Relaxed point defects in TaRh6In5 (Cmmm)

Each is one defect in a periodic cell, named by the atoms that it adds and removes. Nearby atoms may have rearranged, and its site needn't be the most stable one. Unless it was free, the lattice is the bulk crystal's, which may come from another functional.

One Rh vacancy (In30Rh35Ta6), relaxed in r2SCAN:
71
Lattice="6.5332 6.5131 -6.9335 6.5332 -6.5131 -6.9335 13.0664 0 -27.7342" pbc="T T T"
Rh 21.77 2.114 -36.397
Rh 21.755 -2.146 -36.286
Ta 21.786 0.005 -34.671
Ta 19.6 6.459 -34.656
In 19.6 -2.217 -34.559
Rh 19.6 0.02 -33.024
Rh 19.6 4.367 -32.968
In 17.444 -4.364 -31.253
In 19.6 -2.186 -31.268
In 17.404 0.032 -31.195
In 19.6 2.161 -31.184
In 17.4 4.348 -31.195
Rh 17.422 -2.107 -29.486
Rh 19.6 0.011 -29.382
Rh 17.395 2.117 -29.39
Rh 15.246 0.019 -29.327
In 17.422 -4.318 -27.776
In 15.271 -2.211 -27.748
Ta 17.423 -0.005 -27.741
In 15.18 2.179 -27.611
Rh 17.459 -2.135 -26.059
Rh 15.256 -0.054 -26.112
Rh 15.252 -4.395 -26.049
Rh 17.427 2.104 -26.031
Rh 15.301 4.465 -26.019
In 13.066 0.043 -24.358
In 15.266 -2.165 -24.261
In 17.434 -0.036 -24.263
In 15.222 2.149 -24.319
Rh 13.066 -2.102 -22.509
Rh 10.877 -0.005 -22.461
Rh 15.256 -0.005 -22.461
Rh 13.066 2.108 -22.528
In 13.066 4.324 -20.851
In 13.066 -4.324 -20.804
In 10.896 -2.183 -20.798
Ta 13.066 0.01 -20.831
In 15.244 2.195 -20.842
Rh 10.929 0.038 -19.2
Rh 15.204 0.038 -19.2
Rh 13.066 -2.109 -19.112
Rh 13.066 2.135 -19.141
In 10.909 -2.127 -17.334
In 8.729 0.032 -17.328
In 13.066 0.029 -17.332
In 10.906 2.158 -17.322
Rh 10.896 -4.399 -15.596
Rh 8.71 -2.107 -15.618
Rh 10.887 0.019 -15.46
Rh 8.738 2.117 -15.523
Rh 10.911 4.367 -15.485
In 10.862 -2.211 -13.881
Ta 8.71 -0.005 -13.874
In 8.704 4.33 -13.865
In 10.953 2.179 -13.744
Rh 6.533 -0.015 -12.255
Rh 8.673 -2.135 -12.192
Rh 10.877 -0.054 -12.245
Rh 8.706 2.104 -12.164
In 8.694 -4.356 -10.388
In 6.533 -2.17 -10.374
In 8.699 -0.036 -10.396
In 6.533 2.139 -10.404
In 8.691 4.386 -10.401
Rh 6.533 4.437 -8.597
Rh 6.533 -4.414 -8.529
Rh 6.533 -0.023 -8.529
Ta 4.347 0.005 -6.936
In 6.533 2.187 -6.945
Rh 4.299 -2.048 -5.218
Rh 4.347 2.118 -5.248

One Ta vacancy (In30Rh36Ta5), relaxed in r2SCAN:
71
Lattice="6.5332 6.5131 -6.9335 6.5332 -6.5131 -6.9335 13.0664 0 -27.7342" pbc="T T T"
Rh 21.771 -2.121 -36.34
Rh 21.771 2.121 -36.34
Ta 21.771 0 -34.668
Rh 19.6 0 -33.05
Rh 19.6 -4.272 -32.804
Rh 19.6 4.272 -32.804
In 17.401 -4.347 -31.171
In 19.6 -2.129 -31.159
In 17.436 0 -31.208
In 19.6 2.129 -31.159
In 17.401 4.347 -31.171
Rh 15.327 0 -29.495
Rh 17.396 -2.124 -29.382
Rh 17.396 2.124 -29.382
Rh 19.6 0 -29.336
In 17.392 -4.309 -27.734
In 15.063 -2.033 -27.734
Ta 17.358 0 -27.734
In 15.063 2.033 -27.734
In 17.392 4.309 -27.734
Rh 15.238 -4.392 -26.062
Rh 17.396 -2.124 -26.086
Rh 17.396 2.124 -26.086
Rh 15.238 4.392 -26.062
Rh 15.327 0 -25.973
In 13.066 0 -24.327
In 17.436 0 -24.261
In 15.265 -2.167 -24.237
In 15.265 2.167 -24.237
Rh 13.066 -2.097 -22.481
Rh 13.066 2.097 -22.481
Rh 10.894 0 -22.42
Rh 15.239 0 -22.42
In 13.066 -4.321 -20.801
Ta 13.066 0 -20.801
In 13.066 4.321 -20.801
Rh 10.894 0 -19.182
Rh 15.239 0 -19.182
Rh 13.066 -2.097 -19.12
Rh 13.066 2.097 -19.12
In 10.868 -2.167 -17.364
In 10.868 2.167 -17.364
In 8.697 0 -17.341
In 13.066 0 -17.274
Rh 10.806 0 -15.628
Rh 10.895 -4.392 -15.539
Rh 8.737 -2.124 -15.515
Rh 8.737 2.124 -15.515
Rh 10.895 4.392 -15.539
In 8.741 -4.309 -13.867
In 11.07 -2.033 -13.867
Ta 8.775 0 -13.867
In 11.07 2.033 -13.867
In 8.741 4.309 -13.867
Rh 6.533 0 -12.266
Rh 8.737 -2.124 -12.219
Rh 8.737 2.124 -12.219
Rh 10.806 0 -12.106
In 8.732 -4.347 -10.43
In 6.533 -2.129 -10.443
In 8.697 0 -10.394
In 6.533 2.129 -10.443
In 8.732 4.347 -10.43
Rh 6.533 -4.272 -8.797
Rh 6.533 4.272 -8.797
Rh 6.533 0 -8.551
In 6.533 -2.211 -6.934
Ta 4.361 0 -6.934
In 6.533 2.211 -6.934
Rh 4.362 -2.121 -5.261
Rh 4.362 2.121 -5.261

One In vacancy (In29Rh36Ta6), relaxed in r2SCAN:
71
Lattice="6.5332 6.5131 -6.9335 6.5332 -6.5131 -6.9335 13.0664 0 -27.7342" pbc="T T T"
Rh 21.79 -2.102 -36.365
Rh 21.79 2.102 -36.365
In 19.6 -2.192 -34.663
Ta 21.793 0 -34.663
In 19.6 2.192 -34.663
Rh 19.6 -4.415 -33.031
Rh 19.6 0 -33.039
Rh 19.6 4.415 -33.031
In 17.553 -4.504 -31.201
In 19.6 -2.174 -31.201
In 17.428 0 -31.201
In 19.6 2.174 -31.201
In 17.553 4.504 -31.201
Rh 17.424 -2.13 -29.445
Rh 15.245 0 -29.38
Rh 19.6 0 -29.363
Rh 17.424 2.13 -29.445
In 15.247 -2.197 -27.757
In 15.247 2.197 -27.757
In 17.419 -4.316 -27.711
Ta 13.066 0 -27.714
Ta 17.406 0 -27.739
In 17.419 4.316 -27.711
Rh 15.244 0 -26.154
Rh 15.242 -4.383 -26.024
Rh 17.409 -2.102 -26.037
Rh 17.409 2.102 -26.037
Rh 15.242 4.383 -26.024
In 15.114 -2.009 -24.267
In 17.416 0 -24.267
In 15.114 2.009 -24.267
Rh 13.066 -2.098 -22.437
Rh 10.889 0 -22.381
Rh 15.244 0 -22.381
Rh 13.066 2.098 -22.437
In 13.066 -4.321 -20.805
Ta 13.066 0 -20.821
In 13.066 4.321 -20.805
Rh 10.887 0 -19.155
Rh 15.245 0 -19.155
Rh 13.066 -2.124 -19.081
Rh 13.066 2.124 -19.081
In 10.861 -2.189 -17.334
In 8.705 0 -17.334
In 13.066 0 -17.334
In 10.861 2.189 -17.334
Rh 10.876 -4.411 -15.564
Rh 8.709 -2.13 -15.577
Rh 8.709 2.13 -15.577
Rh 10.876 4.411 -15.564
Rh 10.887 0 -15.513
In 10.886 -2.197 -13.89
Ta 8.727 0 -13.872
In 10.886 2.197 -13.89
In 8.714 -4.316 -13.844
In 8.714 4.316 -13.844
Rh 6.533 0 -12.265
Rh 10.889 0 -12.287
Rh 8.724 -2.102 -12.17
Rh 8.724 2.102 -12.17
In 8.739 -4.324 -10.4
In 6.533 -2.134 -10.4
In 8.717 0 -10.4
In 6.533 2.134 -10.4
In 8.739 4.324 -10.4
Rh 6.533 -4.389 -8.653
Rh 6.533 4.389 -8.653
Rh 6.533 0 -8.536
Ta 4.34 0 -6.928
Rh 4.357 -2.13 -5.223
Rh 4.357 2.13 -5.223
